Relaxed structures: amorphous SiO2/HfO2 with an oxide layer of 50% Eu and 50% Sr

Each slab has the added oxide between SiO2 below and HfO2 above. Learned potentials melted, quenched and relaxed it. DFT then relaxed only its middle, for up to 12 steps.

A slab (Eu4Hf24O106Si24Sr4), relaxed in r2SCAN:
162
Lattice="10.5 0 0 0 10.5 0 0 0 29" pbc="T T F"
O 2.121 7.28 5.138
O 0.8 4.905 5.154
O 3.674 9.359 5.443
O 4.831 1.484 5.548
O 0.813 2.128 5.499
O 10.127 7.461 5.509
O 3.021 3.514 5.615
Si 0.868 6.426 5.722
O 6.137 9.443 5.778
Si 1.425 3.586 5.902
O 0.05 10.174 5.912
Si 4.831 10.38 6.022
Si 3.241 7.932 6.11
Si 4.372 2.923 6.303
O 5.405 4.219 6.288
O 4.287 6.705 6.294
O 6.742 6.724 6.531
Si 9.913 8.779 6.463
Si 0.687 0.964 6.649
O 8.355 8.876 6.692
Si 6.857 8.357 6.774
Si 5.452 5.758 6.901
O 1.055 6.288 7.34
O 2.126 0.716 7.392
O 1.073 3.748 7.478
O 2.691 8.242 7.627
O 4.603 10.493 7.614
O 4.023 2.496 7.846
O 10.264 1.556 7.873
O 0.096 8.623 7.925
Si 3.498 0.993 8.244
Si 1.317 7.613 8.23
O 6.269 8.581 8.26
O 5.309 5.519 8.508
Si 0.381 2.865 8.632
O 9.748 3.669 9.467
O 3.027 0.208 9.615
O 1.575 2.437 9.669
O 1.652 7.99 9.777
Si 6.873 8.558 9.782
Si 5.45 6.157 9.986
O 8.384 9.118 9.974
O 6.861 6.965 10.174
O 4.251 7.242 10.199
Si 2.029 9.54 10.284
O 0.521 10.096 10.539
O 5.748 9.278 10.77
Si 9.866 4.355 10.942
O 9.765 5.934 11.013
Si 9.461 9.877 10.964
Si 1.953 2.81 11.22
O 3.412 3.561 11.213
O 5.335 5.154 11.24
Si 4.42 8.418 11.304
O 8.826 0.726 11.479
O 3.039 9.227 11.537
O 0.72 3.781 11.645
O 8.652 3.936 12.013
Si 4.099 4.691 12.198
O 2.166 1.661 12.321
O 9.494 8.902 12.374
O 4.751 7.8 12.743
O 2.937 5.586 12.873
Eu 9.017 6.218 13.048
Sr 4.618 1.564 13.195
O 6.973 2.218 13.317
Si 8.251 3.186 13.414
Eu 8.182 0.312 13.554
O 4.672 4.046 13.603
O 7.049 6.953 13.683
Si 10.397 8.755 13.773
O 6.313 9.617 13.844
O 0.354 7.245 13.906
Si 5.884 8.03 13.857
O 9.442 2.22 13.995
O 0.865 9.952 14.124
Eu 1.172 1.69 14.369
O 8.188 4.439 14.486
O 0.969 4.061 14.569
Hf 2.81 4.626 14.682
O 9.128 8.88 14.878
O 3.135 2.694 15.288
O 4.558 0.541 15.374
O 5.274 7.928 15.374
Sr 6.043 5.313 15.674
O 7.756 0.202 15.913
Eu 9.841 3.825 16.06
O 3.324 5.903 16.108
Hf 5.898 9.748 16.061
Sr 1.403 7.803 16.208
O 0.221 1.704 16.415
Si 8.624 9.375 16.387
O 10.341 5.929 16.677
Hf 4.139 1.823 16.907
O 5.53 3.174 17.141
O 7.421 8.539 17.082
O 9.932 9.391 17.339
O 5.328 0.184 17.734
O 2.081 9.664 17.74
Hf 0.697 0.698 18.036
O 2.449 1.764 17.974
O 2.066 4.424 17.994
O 5.497 5.545 18.049
O 9.285 3.985 18.207
Hf 3.481 5.884 18.199
Hf 10.376 5.844 18.636
O 1.613 7.012 18.65
O 9.206 0.788 18.787
O 4.076 7.649 18.927
O 9.124 7.312 19.118
Hf 5.788 3.824 19.197
O 4.414 2.238 19.378
Hf 2.514 8.766 19.435
Hf 9.191 9.276 19.433
O 7.07 2.159 19.478
Hf 2.26 3.185 19.494
Sr 6.48 7.238 19.522
Hf 5.671 0.659 19.614
O 0.579 2.073 19.612
Hf 9.081 2.666 19.634
O 3.912 4.697 19.918
O 7.364 4.756 20.046
O 0.577 9.727 19.953
O 7.311 9.816 20.013
O 0.574 4.621 20.093
O 3.986 10.07 20.086
O 2.231 3.364 21.635
O 5.728 3.365 21.637
O 9.229 3.36 21.639
O 9.229 8.609 21.65
O 2.23 8.612 21.651
O 5.728 8.613 21.651
O 2.23 0.638 21.839
O 5.733 0.638 21.841
O 9.23 0.632 21.843
O 2.229 5.89 21.836
O 5.735 5.89 21.841
O 9.232 5.888 21.837
Hf 0.48 4.775 22.121
Hf 3.981 4.778 22.121
Hf 7.483 4.776 22.125
Hf 0.482 10.023 22.135
Hf 3.981 10.025 22.135
Hf 7.479 10.023 22.137
Hf 2.232 2.114 23.221
Hf 5.731 2.114 23.222
Hf 9.232 2.109 23.223
Hf 2.231 7.357 23.23
Hf 5.733 7.359 23.232
Hf 9.232 7.356 23.23
O 0.483 3.404 23.592
O 3.977 3.406 23.592
O 7.477 3.402 23.594
O 7.476 8.65 23.608
O 0.481 8.651 23.606
O 3.979 8.651 23.606
O 0.481 0.966 23.653
O 3.981 0.967 23.651
O 7.481 0.964 23.656
O 0.48 6.21 23.652
O 3.981 6.211 23.65
O 7.486 6.209 23.655

A slab (Eu4Hf24O106Si24Sr4), relaxed in r2SCAN:
162
Lattice="10.5 0 0 0 10.5 0 0 0 29" pbc="T T F"
O 8.537 1.519 5.165
O 7.627 9.33 5.202
O 7.318 6.586 5.267
O 8.149 4.062 5.44
O 9.685 7.836 5.397
O 0.241 3.421 5.508
O 1.026 5.926 5.671
Si 9.214 2.897 5.824
O 5.529 4.662 5.812
Si 8.112 7.9 5.832
Si 7.677 0.293 5.896
Si 7.079 5.138 6.002
O 2.837 4.144 6.059
O 6.146 0.677 6.33
Si 1.261 4.443 6.309
Si 0.442 7.311 6.25
O 1.574 8.473 6.516
Si 4.309 4.074 6.738
O 4.557 2.524 7.05
O 8.451 0.153 7.314
O 9.367 2.627 7.422
O 7.882 7.853 7.453
Si 5.653 1.527 7.649
O 7.405 5.312 7.594
O 10.353 6.924 7.701
O 3.285 7.091 7.814
O 0.984 4.418 7.929
Si 2.449 8.462 7.899
Si 8.473 1.536 8.182
O 4.376 4.827 8.172
O 3.362 9.729 8.247
O 7.002 2.208 8.252
Si 7.291 6.694 8.442
O 5.745 7.101 8.59
Si 4.351 6.326 8.748
O 5.09 0.844 8.965
O 1.377 8.406 9.163
Si 0.178 7.265 9.279
Si 0.61 4.41 9.442
Si 4.062 10.342 9.64
O 9.047 1.133 9.661
O 8.175 6.434 9.71
O 9.592 3.979 9.82
O 0.765 5.933 9.967
O 3.752 6.309 10.244
O 1.608 3.452 10.272
O 9.794 7.939 10.486
O 3.004 0.615 10.64
O 4.905 9.346 10.6
Si 8.366 1.164 11.134
O 7.17 8.127 11.129
O 6.999 0.338 11.199
Si 8.466 7.109 11.256
Sr 0.829 9.719 11.332
Si 9.136 4.093 11.372
O 8.132 2.763 11.546
O 4.926 4.338 11.526
Si 6.244 9.372 11.595
Si 3.921 5.556 11.705
O 8.388 5.431 11.813
Si 1.571 3.674 11.889
O 9.453 0.607 12.207
Si 3.136 1.053 12.303
O 10.478 3.855 12.284
O 2.447 4.968 12.254
O 2.1 2.319 12.582
Eu 6.069 2.947 12.705
O 4.562 1.408 12.846
O 4.319 6.676 12.771
O 8.854 7.498 12.874
O 2.462 10.324 13.047
O 5.928 9.255 13.131
O 0.877 8.208 13.166
Eu 3.308 8.351 13.82
Si 9.127 0.617 13.89
Si 9.971 8.098 13.912
O 7.614 1.155 14.104
Sr 6.444 6.623 14.118
O 6.521 4.232 14.273
O 9.291 9.563 14.309
O 10.111 1.554 14.685
Sr 8.487 3.398 15.229
O 10.134 7.321 15.342
O 4.912 8.422 15.315
Eu 6.626 9.771 15.442
O 2.529 7.297 15.52
Sr 1.577 2.323 15.6
O 0.262 4.353 15.686
O 7.618 7.888 15.811
Hf 1.133 6.057 16.095
Hf 8.994 7.917 17.207
Eu 4.096 7.843 17.302
O 8.089 9.921 17.333
O 2.598 5.486 17.427
O 8.204 5.799 17.468
O 2.833 9.905 17.54
O 2.974 2.531 17.6
O 8.295 2.627 17.595
O 5.489 9.867 17.571
O 0.271 2.451 17.743
O 5.346 5.872 17.672
O 0.012 9.502 17.743
O 5.441 2.567 17.771
O 0.127 6.299 17.786
Hf 9.462 0.796 18.11
Hf 9.442 4.334 18.134
Hf 4.115 0.841 18.187
Hf 4.179 4.246 18.157
O 7.969 7.865 18.942
Hf 6.799 6.11 19.091
O 2.716 7.766 19.092
Hf 6.787 9.565 19.145
Hf 6.879 2.579 19.214
Hf 1.521 9.468 19.159
Hf 1.639 2.549 19.279
Hf 1.58 6.163 19.306
O 7.998 0.82 19.455
O 8.012 4.323 19.499
O 2.741 0.851 19.609
O 0.263 4.333 19.642
O 2.807 4.264 19.603
O 5.589 7.858 19.596
O 0.231 0.787 19.685
O 5.494 0.813 19.698
O 5.524 4.305 19.686
O 0.357 7.809 19.799
O 1.433 2.562 21.342
O 6.68 2.567 21.321
O 1.431 6.067 21.345
O 6.678 6.071 21.323
O 1.432 9.569 21.343
O 6.678 9.578 21.32
O 4.151 2.57 21.525
O 9.405 2.564 21.529
O 4.149 6.071 21.521
O 9.406 6.068 21.532
O 4.149 9.571 21.523
O 9.405 9.567 21.527
Hf 0.023 0.816 21.824
Hf 5.268 0.821 21.804
Hf 0.02 4.316 21.826
Hf 5.267 4.321 21.805
Hf 0.021 7.819 21.826
Hf 5.266 7.822 21.802
Hf 2.687 2.567 22.924
Hf 7.928 2.565 22.91
Hf 2.687 6.068 22.924
Hf 7.928 6.069 22.911
Hf 2.687 9.568 22.924
Hf 7.928 9.569 22.908
O 1.392 0.82 23.301
O 3.836 0.817 23.341
O 6.636 0.825 23.28
O 9.078 0.815 23.343
O 1.39 4.318 23.301
O 3.834 4.32 23.339
O 6.635 4.322 23.278
O 9.074 4.315 23.342
O 1.391 7.82 23.301
O 3.836 7.818 23.34
O 6.636 7.828 23.273
O 9.076 7.819 23.344

A slab (Eu4Hf24O106Si24Sr4), relaxed in r2SCAN:
162
Lattice="10.5 0 0 0 10.5 0 0 0 29" pbc="T T F"
O 0.289 7.352 5.148
O 8.168 8.371 5.147
O 7.539 0.433 5.307
O 5.524 9.154 5.278
O 8.546 5.795 5.356
O 2.95 8.216 5.353
O 7.878 3.098 5.682
Si 9.219 7.242 5.681
Si 7.068 9.426 5.748
O 3.415 0.221 6.009
Si 4.06 9.236 6.008
O 9.895 1.526 6.075
O 10.325 4.081 6.053
Si 1.636 7.568 6.075
Si 8.265 1.59 6.184
O 1.94 2.366 6.202
Si 8.732 4.411 6.175
Si 0.412 2.685 6.618
O 2.099 6.208 6.848
Si 2.875 1.327 7.053
O 9.375 7.399 7.299
O 1.203 8.597 7.265
O 7.112 9.356 7.381
O 4.313 8.902 7.559
O 4.19 2.051 7.699
O 8.316 4.594 7.719
O 7.849 1.303 7.763
O 9.588 9.929 8.012
Si 10.303 8.498 8.062
O 1.874 0.763 8.243
O 0.317 2.795 8.247
O 5.764 4.244 8.248
O 3.12 4.274 8.273
Si 2.657 5.803 8.322
Si 8.041 10.284 8.348
Si 4.426 3.384 8.601
O 3.954 6.67 8.778
Si 7.232 4.397 8.996
Si 4.05 8.277 9.032
Si 1.018 1.739 9.239
O 1.549 6.084 9.47
O 0.047 8.207 9.649
O 2.656 8.507 9.887
O 7.766 9.938 9.87
O 7.225 2.991 9.958
O 5.229 8.886 9.965
O 4.613 2.894 10.124
O 7.356 5.595 10.061
Si 1.409 7.498 10.27
O 10.458 1.218 10.406
O 2.001 2.408 10.367
Si 6.396 9.737 10.732
Si 5.977 2.416 10.857
O 5.919 0.766 11.025
Si 0.963 1.989 11.592
O 1.083 7.27 11.806
O 6.852 8.881 12
Eu 7.166 6.425 12.116
Sr 9.886 9.254 12.157
O 5.869 2.991 12.345
O 1.387 0.627 12.379
O 0.521 3.277 12.399
O 5.078 6.651 12.951
Eu 0.902 5.351 13.116
O 9.042 7.125 13.339
O 7.333 4.767 13.539
Sr 4.76 9.065 13.511
Si 6.232 3.644 13.8
Si 1.661 0.346 14.014
O 2.479 9.456 14.124
O 2.754 5.941 14.177
Si 4.363 5.945 14.225
O 0.007 0.015 14.341
O 4.868 4.396 14.437
O 2.239 1.672 14.626
O 6.423 2.424 14.824
Si 9.392 6.885 14.93
O 10.489 5.718 15.034
O 6.667 9.04 14.999
O 4.772 6.918 15.528
O 10.157 8.238 15.478
Si 10.256 9.837 15.831
Eu 6.883 0.605 15.895
O 8.13 6.613 15.951
Sr 3.778 2.394 16.106
Sr 2.239 7.786 16.096
Hf 6.497 7.662 16.359
O 4.849 0.174 16.471
O 8.902 10.388 16.5
O 1.159 10.06 16.583
O 6.751 8.978 17.902
O 6.395 3.797 18.111
O 6.349 6.439 18.113
O 6.801 1.027 18.227
O 3.201 3.83 18.164
O 10.405 3.806 18.181
Eu 8.494 5.048 18.179
O 3.13 6.339 18.25
O 10.468 6.395 18.233
O 3.147 9.056 18.185
O 3.117 1.115 18.301
O 10.162 9.07 18.406
Hf 4.793 10.334 18.446
O 10.204 1.059 18.472
Hf 1.398 10.28 18.637
Hf 1.449 5.016 18.703
Hf 4.866 4.991 18.702
Hf 8.541 10.309 18.674
Hf 6.675 2.458 19.736
Hf 3.166 2.432 19.843
Hf 10.184 2.517 19.801
O 8.398 3.523 19.82
Hf 10.18 7.642 19.795
Hf 3.19 7.712 19.786
Hf 6.68 7.677 19.787
O 4.986 8.809 19.87
O 8.319 8.836 20.034
O 1.484 3.604 20.133
O 4.897 3.595 20.131
O 8.402 6.331 20.104
O 1.471 8.793 20.053
O 4.934 1.065 20.155
O 1.492 1.073 20.285
O 8.392 1.066 20.281
O 1.462 6.288 20.292
O 4.926 6.297 20.267
O 3.187 2.216 21.911
O 6.683 2.212 21.91
O 10.186 2.21 21.91
O 3.179 7.464 21.905
O 6.686 7.461 21.907
O 10.188 7.461 21.907
O 3.184 4.937 22.101
O 6.686 4.936 22.101
O 10.186 4.933 22.097
O 3.186 10.189 22.102
O 6.685 10.185 22.099
O 10.186 10.185 22.099
Hf 1.436 0.805 22.393
Hf 4.936 0.806 22.394
Hf 8.436 0.803 22.392
Hf 1.434 6.055 22.39
Hf 4.935 6.053 22.389
Hf 8.437 6.052 22.39
Hf 3.185 3.47 23.494
Hf 6.685 3.468 23.493
Hf 10.185 3.468 23.492
Hf 3.184 8.718 23.49
Hf 6.685 8.718 23.489
Hf 10.186 8.717 23.49
O 1.436 2.178 23.865
O 4.936 2.178 23.866
O 8.435 2.177 23.861
O 1.433 4.619 23.919
O 4.935 4.62 23.919
O 8.437 4.619 23.92
O 1.435 7.426 23.863
O 4.931 7.428 23.857
O 8.437 7.427 23.86
O 1.434 9.869 23.919
O 4.936 9.868 23.919
O 8.434 9.868 23.919

A slab (Eu4Hf24O106Si24Sr4), relaxed in r2SCAN:
162
Lattice="10.5 0 0 0 10.5 0 0 0 29" pbc="T T F"
O 8.62 4.161 5.131
O 5.714 4.137 5.323
O 0.747 5.16 5.288
O 2.702 7.331 5.416
O 5.277 7.773 5.602
O 7.341 6.293 5.74
O 3.892 2.138 5.75
Si 7.195 4.681 5.801
O 3.81 9.864 5.928
Si 10.064 4.243 5.95
O 3.202 4.806 6.039
Si 2.022 5.938 6.005
Si 4.367 3.67 6.173
Si 3.845 8.242 6.17
O 0.061 2.708 6.299
O 7.486 8.92 6.388
Si 6.628 7.547 6.456
O 9.301 0.423 6.569
Si 3.911 0.792 6.708
Si 8.727 9.537 7.22
O 7.202 4.192 7.339
O 9.757 8.275 7.302
Si 9.943 1.676 7.423
O 9.688 4.899 7.401
O 1.394 6.51 7.388
O 2.667 0.768 7.719
O 5.21 1.019 7.704
O 4.679 3.568 7.763
O 3.847 7.892 7.774
O 6.277 7.185 8.023
Si 0.535 7.675 8.108
Si 8.517 4.153 8.258
O 8.979 2.593 8.375
O 1.433 8.998 8.352
O 0.371 0.977 8.555
Si 5.148 2.332 8.691
O 8.257 10.079 8.67
Si 1.675 0.043 8.756
Si 4.896 7.31 8.881
O 4.337 5.831 9.406
O 6.572 2.446 9.486
O 10.404 7.019 9.485
O 8.095 4.639 9.726
O 4.138 2.835 9.921
O 2.196 0.212 10.25
O 5.145 8.219 10.177
Si 8.471 10.213 10.283
Si 4.256 4.493 10.391
Si 7.075 3.607 10.502
O 7.665 7.365 10.476
Si 9.311 7.485 10.653
O 9.562 9.094 10.746
O 8.997 1.106 10.883
O 5.802 4.473 11.047
O 7.03 9.871 10.966
Si 6.478 8.348 11.125
O 3.007 4.54 11.35
Sr 2.502 1.978 11.828
O 7.925 3.208 11.801
O 9.652 6.621 11.936
Sr 1.466 6.174 12.006
Si 8.902 1.951 12.269
O 6.199 7.885 12.621
O 10.402 2.306 12.804
Sr 7.534 5.764 12.814
O 7.987 1.159 13.345
O 2.625 6.833 13.966
O 3.835 1.686 14.101
O 8.918 3.952 14.128
O 1.677 4.333 14.197
O 4.388 4.708 14.317
Si 2.947 5.351 14.628
Hf 0.2 3.017 14.747
Sr 5.333 8.774 14.712
O 8.825 6.434 14.882
Si 7.968 0.903 14.952
O 3.076 9.82 15.239
O 7.683 9.804 15.207
Si 3.022 0.958 15.289
O 1.478 1.538 15.384
Si 8.674 4.895 15.427
O 9.395 1.451 15.52
Eu 5.162 3.162 15.685
O 6.738 1.573 15.776
O 10.397 8.869 15.777
O 7.135 4.695 15.946
Eu 1.853 8.014 15.935
Hf 8.573 8.103 16.042
O 2.884 5.766 16.201
O 6.633 7.438 16.248
O 10.014 4.45 16.282
O 3.775 1.437 16.704
Eu 10.34 0.262 17.334
Hf 6.648 5.971 17.639
O 8.792 6.821 17.627
O 4.931 4.28 17.757
O 8.546 9.31 17.807
Eu 6.853 0.275 17.945
O 1.31 6.821 17.906
O 1.759 9.385 17.852
O 4.795 6.826 17.961
O 4.85 9.649 18.045
O 1.512 4.28 18.099
Hf 3.117 5.688 18.235
O 8.299 4.545 18.292
Hf 10.203 5.374 18.316
Hf 3.152 0.3 18.402
O 8.841 1.518 18.446
O 1.322 1.374 18.517
O 6.421 2.007 19.15
O 6.811 7.084 19.37
Hf 8.239 3.037 19.525
Hf 1.372 8.173 19.543
Hf 4.994 8.211 19.489
Hf 8.558 8.164 19.532
O 3.513 1.91 19.552
Hf 1.656 2.979 19.563
Hf 5.01 3.297 19.568
O 3.129 7.109 19.714
O 10.169 6.846 19.796
O 10.233 3.945 19.918
O 3.232 4.413 19.977
O 10.243 9.448 19.969
O 6.78 9.517 19.98
O 6.628 4.346 20.116
O 3.17 9.603 20.053
O 1.46 3.108 21.653
O 4.959 3.114 21.651
O 8.467 3.108 21.653
O 1.464 8.357 21.661
O 4.963 8.362 21.659
O 8.472 8.357 21.662
O 4.963 5.64 21.846
O 1.459 0.386 21.856
O 4.961 0.388 21.851
O 8.464 0.384 21.855
O 1.462 5.636 21.854
O 8.464 5.637 21.851
Hf 3.213 4.526 22.135
Hf 6.712 4.527 22.134
Hf 10.213 4.523 22.139
Hf 3.21 9.774 22.143
Hf 6.711 9.775 22.143
Hf 10.213 9.772 22.147
Hf 1.46 1.863 23.241
Hf 4.96 1.863 23.235
Hf 8.461 1.861 23.239
Hf 1.463 7.109 23.245
Hf 4.965 7.11 23.241
Hf 8.466 7.108 23.244
O 3.21 3.158 23.609
O 6.709 3.157 23.605
O 10.211 3.157 23.615
O 3.212 8.406 23.617
O 6.714 8.406 23.615
O 10.216 8.404 23.624
O 3.211 0.717 23.666
O 6.709 0.717 23.663
O 10.21 0.715 23.669
O 3.216 5.963 23.663
O 6.713 5.964 23.662
O 10.212 5.962 23.667

A slab (Eu4Hf24O106Si24Sr4), relaxed in r2SCAN:
162
Lattice="10.5 0 0 0 10.5 0 0 0 29" pbc="T T F"
O 6.755 5.609 5.187
O 3.919 6.022 5.177
O 9.316 6.219 5.194
O 10.026 8.776 5.193
O 8.464 3.611 5.361
O 1.366 6.71 5.359
O 8.96 0.891 5.576
Si 8.218 5.173 5.76
Si 10.4 7.28 5.761
O 2.693 2.35 5.874
O 5.055 3.831 5.928
Si 5.292 5.45 5.86
O 0.951 0.298 6.041
Si 9.948 10.167 6.043
Si 2.692 6.386 6.211
Si 8.991 2.382 6.28
Si 4.161 2.634 6.545
O 4.995 1.237 6.568
Si 1.38 1.749 6.639
O 0.071 2.704 6.553
O 3.12 7.67 7.105
O 5.401 6.365 7.227
O 5.299 9.043 7.179
O 2.547 5.173 7.304
O 8.339 5.241 7.379
O 10.437 7.407 7.392
O 9.418 9.768 7.542
O 8.08 2.36 7.634
Si 5.199 0.071 7.694
Si 4.609 7.704 7.762
O 3.86 3.095 8.068
O 1.715 1.569 8.203
O 6.625 0.3 8.402
Si 9.597 8.398 8.392
Si 3.162 4.442 8.632
O 3.906 0.121 8.672
O 8.208 7.57 8.661
Si 8.342 5.941 8.82
Si 7.6 1.491 8.971
Si 2.67 0.891 9.353
O 4.777 7.648 9.352
O 6.842 5.662 9.477
O 1.893 4.053 9.583
O 4.282 5.17 9.673
O 8.77 0.646 9.781
O 10.095 8.819 9.849
O 9.343 5.341 9.915
O 6.906 2.478 9.963
Si 5.47 6.309 9.996
O 3.246 2.055 10.41
O 1.858 10.416 10.363
Si 9.155 9.879 10.702
Si 2.061 3.119 10.92
O 7.815 9.059 11.17
O 0.905 2.089 11.41
Si 9.138 4.839 11.437
O 5.837 6.94 11.494
Sr 5.536 2.933 11.607
Si 1.145 0.479 11.777
O 10.134 10.348 11.906
O 0.06 4.71 11.976
O 2.597 4.053 12.115
O 7.828 4.56 12.19
O 1.851 6.659 12.214
Si 6.942 8.112 12.175
Si 1.479 5.217 12.727
Sr 3.356 8.266 12.775
O 5.849 9.072 12.918
O 2.062 0.129 13.034
O 7.849 7.283 13.181
O 5.526 3.654 13.804
O 5.92 0.98 13.883
Eu 6.289 5.752 14.041
O 1.22 4.826 14.228
Si 5.892 9.897 14.398
O 4.301 6.717 14.543
Si 5.677 2.352 14.832
O 4.42 9.543 15.023
O 7.107 9.461 15.338
Eu 2.645 0.62 15.386
O 4.164 2.232 15.401
Eu 2.871 4.184 15.558
Sr 8.938 7.721 15.598
O 7.254 5.968 15.844
O 6.879 2.562 15.858
O 1.461 2.446 15.999
O 1.983 9.107 15.997
Sr 9.381 2.756 16.115
O 2.268 6.227 16.248
Hf 3.535 7.745 16.162
O 5.124 7.617 17.484
O 8.086 1.023 17.635
O 2.699 0.689 17.709
O 8.01 4.172 17.721
O 7.92 7.667 17.728
O 0.199 0.735 17.805
O 5.392 0.934 17.801
O 0.177 4.212 17.808
O 2.68 4.175 17.799
O 5.415 4.279 17.756
O 0.128 7.724 17.762
Eu 6.757 9.621 17.778
Hf 6.83 5.891 17.913
Hf 6.712 2.524 18.085
O 2.653 7.796 18.058
Hf 1.521 2.436 18.156
Hf 1.512 5.974 18.187
Hf 1.471 9.495 18.185
Hf 4.118 0.736 19.334
Hf 9.304 0.784 19.32
Hf 4.137 4.241 19.337
Hf 9.283 7.75 19.315
Hf 9.319 4.249 19.363
Hf 4.173 7.757 19.407
O 8.273 9.55 19.44
O 8.195 5.961 19.484
O 2.994 2.46 19.554
O 8.182 2.526 19.611
O 2.982 5.941 19.575
O 2.94 9.568 19.611
O 5.518 6.07 19.695
O 5.453 9.436 19.719
O 0.242 2.494 19.77
O 5.503 2.566 19.791
O 0.214 6.014 19.787
O 0.242 9.47 19.78
O 4.35 0.754 21.442
O 9.6 0.759 21.44
O 4.354 4.255 21.442
O 9.603 4.261 21.441
O 4.356 7.76 21.445
O 9.607 7.753 21.443
O 1.625 0.754 21.636
O 6.874 0.756 21.639
O 1.629 4.255 21.638
O 6.878 4.256 21.636
O 1.633 7.754 21.636
O 6.881 7.753 21.638
Hf 0.511 2.505 21.923
Hf 5.76 2.506 21.926
Hf 0.513 6.006 21.926
Hf 5.764 6.005 21.927
Hf 0.513 9.503 21.922
Hf 5.761 9.504 21.927
Hf 3.096 0.753 23.025
Hf 8.345 0.755 23.024
Hf 3.096 4.252 23.026
Hf 8.348 4.255 23.026
Hf 3.099 7.754 23.027
Hf 8.35 7.754 23.026
O 4.387 2.504 23.395
O 9.638 2.507 23.392
O 4.391 6.002 23.395
O 9.642 6.005 23.398
O 4.391 9.506 23.4
O 9.64 9.507 23.39
O 1.947 2.502 23.452
O 7.197 2.507 23.453
O 1.95 6.005 23.456
O 7.201 6.004 23.455
O 1.949 9.503 23.452
O 7.199 9.503 23.453

A slab (Eu4Hf24O106Si24Sr4), relaxed in r2SCAN:
162
Lattice="10.5 0 0 0 10.5 0 0 0 29" pbc="T T F"
O 10.09 9.16 5.089
O 9.346 1.275 5.173
O 10.116 6.56 5.158
O 9.196 4.045 5.305
O 2.081 8.043 5.398
Si 0.441 7.893 5.67
O 7.469 5.895 5.839
Si 9.087 5.543 5.95
Si 9.2 10.285 5.865
O 4.703 9.292 5.989
O 7.614 9.796 5.961
Si 9.341 2.633 6.094
O 4.55 5.86 6.146
O 5.853 1.203 6.155
Si 3.198 8.731 6.471
Si 6.062 10.117 6.5
O 5.995 3.833 6.616
Si 6.083 5.442 6.612
O 0.166 2.857 6.996
Si 6.465 2.39 7.098
O 8.076 2.392 7.074
O 2.293 9.936 7.065
Si 3.392 6.002 7.347
O 0.282 7.858 7.312
O 10.027 10.475 7.27
O 1.754 5.787 7.413
O 9.614 5.577 7.526
O 3.493 7.612 7.623
Si 1.002 10.329 7.964
O 6.267 6.156 8.055
Si 0.398 6.431 8.122
O 6.15 9.936 8.117
O 3.85 4.76 8.316
O 1.461 1.271 8.546
Si 0.568 2.601 8.538
O 6.029 2.026 8.616
O 1.484 3.778 9.178
Si 6.411 0.573 9.268
O 0.882 9.354 9.253
O 9.783 2.345 9.466
Si 3.055 3.994 9.529
Si 6.444 6.339 9.66
O 0.215 6.43 9.723
O 7.938 0.484 9.786
O 3.693 2.533 9.787
O 7.404 7.58 10.148
O 7.062 4.945 10.217
O 5.013 6.694 10.326
O 5.328 0.462 10.46
O 2.663 7.78 10.481
Si 1.871 9.191 10.504
O 2.833 10.475 10.481
Si 8.905 1.553 10.563
Si 3.883 1.177 10.662
O 3.209 4.982 10.832
Si 3.597 6.588 11.104
O 7.847 2.583 11.215
O 9.484 4.555 11.289
Si 10.315 5.959 11.27
Si 7.878 4.191 11.426
O 9.914 0.939 11.709
Si 7.942 7.927 11.659
O 0.889 9.172 11.816
O 8.661 9.355 11.83
O 9.172 6.909 11.979
O 3.755 1.751 12.16
O 1.072 6.1 12.225
Si 10.038 9.973 12.449
O 3.704 6.825 12.692
O 7.119 4.496 12.801
O 6.859 7.74 12.824
Sr 4.717 4.048 13.228
O 3.473 9.761 13.301
Si 3.31 0.867 13.506
Eu 1.543 7.731 13.641
O 1.894 1.336 13.994
Eu 5.048 8.329 13.965
O 10.304 9.666 14.011
O 4.523 1.468 14.449
Sr 7.981 6.051 14.44
O 5.423 5.913 14.83
O 0.016 6.569 15.022
O 2.639 4.756 15.362
O 3.2 7.704 15.387
O 5.672 9.663 15.76
Sr 0.707 1.322 15.891
Hf 0.891 5.191 16.114
Hf 4.042 6.011 16.103
Hf 4.906 1.079 16.311
O 10.007 3.696 16.293
O 7.546 7.553 16.361
O 6.197 2.515 16.534
O 3.16 1.961 16.892
Sr 9.786 8.341 16.891
O 1.512 6.696 17.307
Hf 6.398 8.629 17.4
O 4.771 7.265 17.561
O 1.14 9.946 17.702
O 4.547 4.736 17.83
Eu 2.896 8.561 17.777
O 7.931 9.87 17.898
O 4.611 10.16 17.935
O 7.991 4.807 17.962
O 1.195 4.152 18.092
Hf 6.38 3.545 18.209
Hf 9.617 3.467 18.287
Hf 3.041 3.266 18.453
O 10.272 1.629 18.598
O 7.863 2.345 18.888
O 4.947 2.363 19.008
O 9.618 7.092 19.011
O 6.494 7.289 19.344
Hf 1.056 0.362 19.496
Hf 8.157 0.449 19.508
Eu 1.124 6.048 19.476
Hf 4.686 6.142 19.519
O 2.548 1.772 19.625
Hf 8.079 6.079 19.592
O 3.059 7.23 19.561
Hf 4.415 0.59 19.692
O 3.067 4.623 20.034
O 9.725 4.558 20.015
O 6.289 4.709 20.022
O 2.817 9.816 20.024
O 9.826 9.961 20.114
O 6.319 10.281 20.074
O 1.084 0.597 21.709
O 4.596 0.592 21.714
O 8.095 0.597 21.711
O 1.079 5.845 21.707
O 4.595 5.842 21.709
O 8.083 5.848 21.71
O 1.084 3.321 21.9
O 4.587 3.316 21.898
O 8.085 3.32 21.902
O 1.09 8.572 21.896
O 4.592 8.569 21.901
O 8.091 8.57 21.907
Hf 2.836 4.435 22.188
Hf 6.336 4.439 22.192
Hf 9.834 4.44 22.191
Hf 2.841 9.688 22.193
Hf 6.343 9.687 22.196
Hf 9.84 9.692 22.194
Hf 1.085 1.855 23.292
Hf 4.588 1.854 23.293
Hf 8.088 1.854 23.293
Hf 1.087 7.105 23.287
Hf 4.59 7.101 23.29
Hf 8.089 7.102 23.294
O 2.838 0.563 23.66
O 6.344 0.564 23.665
O 9.84 0.563 23.667
O 2.837 3.004 23.718
O 6.333 3.005 23.722
O 9.835 3.006 23.72
O 2.837 5.812 23.652
O 6.338 5.812 23.666
O 9.834 5.813 23.662
O 2.838 8.252 23.718
O 6.338 8.254 23.724
O 9.843 8.255 23.72
